Relaxed structures: Fm-3m CaF2(110) on R-3m RbPrSe2(10-14)

6 cells of CaF2(110) on 3 of RbPrSe2(10-14), with [001] along [3-2-1-1]; the film is strained by +3.7% and −4.8% in the plane and +0.2% along its normal. The learned potential PET-MAD placed the film on the substrate, for up to three pairs of terminations. DFT then relaxed up to 6 Å on each side of the interface, with the rest of the substrate held and the rest of the film rigid, and the same atoms of each slab alone.

The interface (60 Ca, 120 F, 18 Pr, 18 Rb and 36 Se atoms), relaxed in r2SCAN+rVV10:
252
Lattice="4.3778 9.3979 0 -8.7556 9.3979 0 0 0 50.4" pbc="T T F"
Se 0.003 1.775 6.969
Rb -6.561 8.479 7.034
Rb -2.183 8.479 7.034
Rb 2.195 8.479 7.034
Se -4.375 11.173 6.969
Se 0.003 11.173 6.969
Pr -2.189 3.685 7.351
Se -4.378 5.785 7.361
Se 0 5.785 7.361
Pr -6.567 13.083 7.351
Pr -2.189 13.083 7.351
Se -4.378 15.183 7.361
Se -2.189 3.831 10.262
Se -6.567 13.229 10.262
Se -2.189 13.229 10.262
Rb 0.001 1.173 10.364
Pr -4.379 5.929 10.354
Pr -0.002 5.929 10.354
Rb -4.377 10.571 10.364
Rb 0.001 10.571 10.364
Pr -4.379 15.327 10.354
Se -6.571 7.962 10.55
Se -2.193 7.962 10.55
Se 2.185 7.962 10.55
Se -4.378 5.931 13.408
Se 0 5.931 13.408
Se -4.378 15.329 13.408
Rb -2.189 3.28 13.601
Pr -6.567 7.979 13.601
Pr -2.189 7.979 13.601
Pr 2.189 7.979 13.601
Rb -6.567 12.678 13.601
Rb -2.189 12.678 13.601
Se 0 0.629 13.793
Se -4.378 10.027 13.793
Se 0 10.027 13.793
Se -6.567 7.97 16.605
Se -2.189 7.97 16.605
Se 2.189 7.97 16.605
Pr 0 0.62 16.797
Rb -4.378 5.319 16.797
Rb 0 5.319 16.797
Pr -4.378 10.018 16.797
Pr 0 10.018 16.797
Rb -4.378 14.717 16.797
Se -2.189 2.668 16.989
Se -6.567 12.066 16.989
Se -2.189 12.066 16.989
Se -0.003 0.621 19.8
Se -4.353 10.042 19.817
Se -0.052 10.001 19.82
Rb -2.237 7.322 19.947
Pr -2.265 2.653 20.025
Rb -6.481 7.382 19.954
Rb 2.133 7.368 19.998
Pr -6.545 12.076 19.983
Pr -2.177 12.116 20.004
Se -0.041 4.652 20.107
Se -4.363 14.179 20.073
Se -0.008 14.093 20.341
Rb -8.604 9.511 23.017
Se -6.436 12.189 22.967
Pr -4.337 14.408 23.013
Se -2.334 2.589 23.101
Pr -0.042 4.606 23.063
Se -2.283 12.212 23.06
Se -2.116 6.674 23.224
Rb -0.044 9.295 23.177
Rb -4.204 9.539 23.222
Se -6.407 6.921 23.317
Se 2.114 6.693 23.449
Pr -4.413 4.783 23.542
F -0.019 4.154 25.37
F -4.238 14.393 25.419
F -0.561 13.038 25.738
F -4.113 5.986 25.845
Ca 2.066 4.794 25.991
F 1.733 9.086 26.007
F -6.778 9.879 25.981
Ca -3.072 12.479 26.01
Ca -1.841 6.63 26.072
Ca -5.57 7.913 26.078
F -3.253 8.438 26.052
F -1.661 10.685 26.121
Ca 0.634 11.082 26.148
F -5.356 12.334 26.247
F -3.479 16.991 26.237
F -1.506 1.975 26.273
Ca 4.06 9.475 26.306
F 0.403 6.43 26.451
F -2.212 5.218 27.795
F -2.568 13.774 27.799
Ca -0.22 14.21 27.848
Ca -0.915 3.294 27.917
F 1.332 3.681 27.901
F 2.68 5.903 27.862
Ca 1.188 7.91 27.912
Ca -2.474 9.54 27.93
Ca -6.102 11.069 27.893
F -5.892 6.706 27.957
F -1.254 7.662 28.007
F -4.9 9.123 27.962
F 0.008 9.895 27.992
F -3.672 11.428 27.981
F 1.029 12.321 27.98
Ca -3.855 15.725 27.965
F 0.353 1.291 28.054
F 3.491 8.306 28.088
F -1.529 2.097 29.838
Ca 1.961 4.805 29.834
F -4.019 5.966 29.803
F 0.68 6.75 29.829
F -5.531 12.255 29.832
F -0.83 13.062 29.823
F -3.32 16.934 29.847
F -0.421 4.451 29.862
Ca -1.707 6.39 29.852
Ca -5.351 7.95 29.867
F -3.033 8.343 29.881
F 1.768 9.139 29.908
Ca 4.127 9.516 29.911
F -6.645 9.883 29.903
F -1.849 10.691 29.873
Ca 0.495 11.082 29.871
Ca -3.146 12.626 29.853
F -4.416 14.564 29.872
F 0.323 1.293 31.771
Ca -0.969 3.247 31.771
F 1.387 3.636 31.771
F -2.261 5.203 31.771
F 2.512 5.992 31.771
F -5.909 6.769 31.771
F -1.137 7.558 31.771
Ca 1.22 7.946 31.771
F 3.576 8.335 31.771
F -4.785 9.124 31.771
Ca -2.428 9.512 31.771
F -0.072 9.902 31.771
Ca -6.076 11.079 31.771
F -3.72 11.468 31.771
F 1.052 12.257 31.771
F -2.596 13.823 31.771
Ca -0.239 14.211 31.771
Ca -3.887 15.778 31.771
F -1.531 2.07 33.694
F -0.407 4.425 33.694
Ca 1.95 4.814 33.694
F -4.055 5.992 33.694
Ca -1.698 6.38 33.694
F 0.658 6.769 33.694
Ca -5.347 7.946 33.694
F -2.99 8.335 33.694
F 1.782 9.124 33.694
Ca 4.139 9.512 33.694
F -6.639 9.902 33.694
F -1.866 10.691 33.694
Ca 0.49 11.079 33.694
F -5.514 12.257 33.694
Ca -3.158 12.645 33.694
F -0.802 13.034 33.694
F -4.45 14.601 33.694
F -3.325 16.956 33.694
F 0.323 1.293 35.618
Ca -0.969 3.247 35.618
F 1.387 3.636 35.617
F -2.261 5.203 35.617
F 2.512 5.992 35.618
F -5.909 6.769 35.617
F -1.137 7.558 35.618
Ca 1.22 7.946 35.618
F 3.576 8.335 35.617
F -4.785 9.124 35.618
Ca -2.428 9.512 35.618
F -0.072 9.902 35.617
Ca -6.076 11.079 35.618
F -3.72 11.468 35.617
F 1.052 12.257 35.618
F -2.596 13.823 35.618
Ca -0.239 14.211 35.618
Ca -3.887 15.778 35.618
F -1.531 2.07 37.541
F -0.407 4.425 37.541
Ca 1.95 4.814 37.541
F -4.055 5.992 37.541
Ca -1.698 6.38 37.541
F 0.658 6.769 37.541
Ca -5.347 7.946 37.541
F -2.99 8.335 37.541
F 1.782 9.124 37.541
Ca 4.139 9.512 37.541
F -6.639 9.902 37.541
F -1.866 10.691 37.541
Ca 0.49 11.079 37.541
F -5.514 12.257 37.541
Ca -3.158 12.645 37.541
F -0.802 13.034 37.541
F -4.45 14.601 37.541
F -3.325 16.956 37.541
Ca -0.969 3.247 39.446
Ca 1.22 7.946 39.446
Ca -2.428 9.512 39.446
Ca -6.076 11.078 39.446
Ca -0.239 14.211 39.446
Ca -3.888 15.777 39.446
F 0.322 1.292 39.475
F 1.39 3.636 39.474
F -2.259 5.203 39.474
F 2.511 5.991 39.475
F -5.907 6.769 39.474
F -1.137 7.557 39.475
F 3.579 8.335 39.474
F -4.785 9.124 39.475
F -0.07 9.902 39.474
F -3.718 11.468 39.474
F 1.052 12.256 39.475
F -2.596 13.823 39.475
F -1.531 2.062 41.367
F -0.406 4.431 41.366
F -4.054 5.998 41.366
F 0.658 6.761 41.367
F -2.99 8.327 41.367
F 1.783 9.13 41.366
F -6.638 9.893 41.367
F -1.865 10.696 41.366
F -5.513 12.263 41.366
F -0.801 13.026 41.367
F -4.449 14.592 41.367
F -3.324 16.962 41.366
Ca 1.95 4.812 41.45
Ca -1.698 6.378 41.45
Ca -5.346 7.944 41.45
Ca 4.139 9.511 41.45
Ca 0.491 11.077 41.45
Ca -3.157 12.643 41.45
Ca -0.967 3.244 43.16
Ca 1.222 7.943 43.16
Ca -2.426 9.51 43.16
Ca -6.075 11.076 43.16
Ca -0.237 14.209 43.16
Ca -3.886 15.775 43.16
F 0.352 1.325 43.321
F 1.362 3.596 43.314
F -2.287 5.162 43.314
F 2.541 6.024 43.321
F -5.935 6.729 43.314
F -1.108 7.59 43.321
F 3.55 8.295 43.314
F -4.756 9.157 43.321
F -0.098 9.861 43.314
F -3.746 11.428 43.314
F 1.081 12.289 43.321
F -2.567 13.856 43.321

The strained slab of Fm-3m CaF2(110) alone (60 Ca and 120 F atoms), relaxed in r2SCAN+rVV10:
180
Lattice="4.3778 9.3979 0 -8.7556 9.3979 0 0 0 30.72" pbc="T T F"
F -1.575 2.058 6.725
F -0.4 4.483 6.724
F -4.048 6.048 6.724
F 0.614 6.756 6.725
F -3.034 8.322 6.725
F 1.789 9.181 6.724
F -6.683 9.888 6.726
F -1.859 10.748 6.724
F -5.507 12.315 6.724
F -0.846 13.02 6.726
F -4.494 14.587 6.726
F -3.318 17.014 6.724
Ca 1.931 4.836 6.864
Ca -1.717 6.403 6.864
Ca -5.365 7.969 6.864
Ca 4.12 9.535 6.864
Ca 0.472 11.101 6.864
Ca -3.176 12.668 6.864
Ca -0.987 3.27 8.581
Ca 1.202 7.969 8.58
Ca -2.446 9.536 8.58
Ca -6.095 11.102 8.58
Ca -0.258 14.235 8.58
Ca -3.906 15.801 8.58
F 0.303 1.323 8.662
F 1.371 3.652 8.662
F -2.278 5.218 8.662
F 2.492 6.022 8.662
F -5.926 6.785 8.662
F -1.156 7.588 8.663
F 3.56 8.351 8.662
F -4.804 9.155 8.662
F -0.088 9.917 8.662
F -3.737 11.484 8.662
F 1.033 12.287 8.662
F -2.615 13.853 8.662
F -1.549 2.094 10.551
F -0.427 4.448 10.551
Ca 1.931 4.837 10.58
F -4.075 6.014 10.551
Ca -1.717 6.404 10.58
F 0.64 6.793 10.551
Ca -5.365 7.97 10.58
F -3.008 8.359 10.551
F 1.762 9.147 10.551
Ca 4.12 9.536 10.58
F -6.656 9.925 10.551
F -1.886 10.713 10.551
Ca 0.472 11.102 10.58
F -5.534 12.28 10.551
Ca -3.177 12.669 10.58
F -0.819 13.057 10.551
F -4.467 14.624 10.551
F -3.345 16.979 10.551
F 0.304 1.316 12.475
Ca -0.988 3.271 12.476
F 1.368 3.66 12.475
F -2.28 5.226 12.475
F 2.493 6.015 12.475
F -5.928 6.793 12.475
F -1.156 7.582 12.475
Ca 1.201 7.97 12.476
F 3.557 8.359 12.475
F -4.804 9.148 12.475
Ca -2.447 9.536 12.476
F -0.091 9.925 12.475
Ca -6.095 11.103 12.476
F -3.739 11.492 12.475
F 1.033 12.281 12.475
F -2.615 13.847 12.475
Ca -0.258 14.235 12.476
Ca -3.906 15.801 12.476
F -1.55 2.094 14.399
F -0.426 4.449 14.399
Ca 1.931 4.837 14.399
F -4.074 6.016 14.399
Ca -1.718 6.404 14.399
F 0.639 6.793 14.399
Ca -5.366 7.97 14.399
F -3.01 8.359 14.399
F 1.763 9.148 14.399
Ca 4.12 9.536 14.399
F -6.658 9.925 14.399
F -1.885 10.714 14.399
Ca 0.471 11.103 14.399
F -5.533 12.281 14.399
Ca -3.177 12.669 14.399
F -0.821 13.058 14.399
F -4.469 14.624 14.399
F -3.345 16.98 14.399
F 0.304 1.316 16.322
Ca -0.988 3.271 16.322
F 1.368 3.66 16.322
F -2.28 5.226 16.322
F 2.493 6.015 16.322
F -5.928 6.793 16.322
F -1.156 7.582 16.322
Ca 1.201 7.97 16.322
F 3.557 8.359 16.322
F -4.804 9.148 16.322
Ca -2.447 9.536 16.322
F -0.091 9.925 16.322
Ca -6.095 11.103 16.322
F -3.739 11.492 16.322
F 1.033 12.281 16.322
F -2.615 13.847 16.322
Ca -0.258 14.235 16.322
Ca -3.906 15.801 16.322
F -1.55 2.094 18.245
F -0.426 4.449 18.246
Ca 1.931 4.837 18.246
F -4.074 6.016 18.246
Ca -1.718 6.404 18.246
F 0.639 6.793 18.245
Ca -5.366 7.97 18.246
F -3.01 8.359 18.245
F 1.763 9.148 18.246
Ca 4.12 9.536 18.246
F -6.658 9.925 18.245
F -1.885 10.714 18.246
Ca 0.471 11.103 18.246
F -5.533 12.281 18.246
Ca -3.177 12.669 18.246
F -0.821 13.058 18.245
F -4.469 14.624 18.245
F -3.345 16.98 18.246
F 0.303 1.316 20.179
Ca -0.988 3.27 20.151
F 1.371 3.66 20.178
F -2.278 5.227 20.178
F 2.492 6.015 20.179
F -5.926 6.793 20.178
F -1.156 7.581 20.179
Ca 1.201 7.969 20.151
F 3.559 8.359 20.178
F -4.804 9.148 20.179
Ca -2.447 9.536 20.151
F -0.089 9.925 20.178
Ca -6.096 11.102 20.151
F -3.737 11.492 20.178
F 1.033 12.28 20.179
F -2.615 13.846 20.179
Ca -0.258 14.235 20.151
Ca -3.907 15.801 20.151
F -1.55 2.086 22.072
F -0.425 4.455 22.07
F -4.073 6.021 22.07
F 0.639 6.784 22.072
F -3.009 8.351 22.072
F 1.764 9.154 22.07
F -6.657 9.917 22.072
F -1.884 10.72 22.07
F -5.532 12.287 22.07
F -0.82 13.05 22.072
F -4.468 14.616 22.072
F -3.343 16.986 22.07
Ca 1.931 4.836 22.155
Ca -1.717 6.402 22.155
Ca -5.365 7.968 22.155
Ca 4.12 9.534 22.155
Ca 0.472 11.101 22.155
Ca -3.176 12.667 22.155
Ca -0.986 3.268 23.865
Ca 1.203 7.967 23.865
Ca -2.446 9.533 23.865
Ca -6.094 11.1 23.865
Ca -0.257 14.232 23.865
Ca -3.905 15.799 23.865
F 0.333 1.349 24.026
F 1.343 3.62 24.018
F -2.306 5.186 24.018
F 2.522 6.048 24.026
F -5.954 6.752 24.018
F -1.127 7.614 24.026
F 3.531 8.319 24.018
F -4.775 9.181 24.026
F -0.117 9.885 24.018
F -3.765 11.451 24.018
F 1.062 12.313 24.026
F -2.586 13.88 24.026
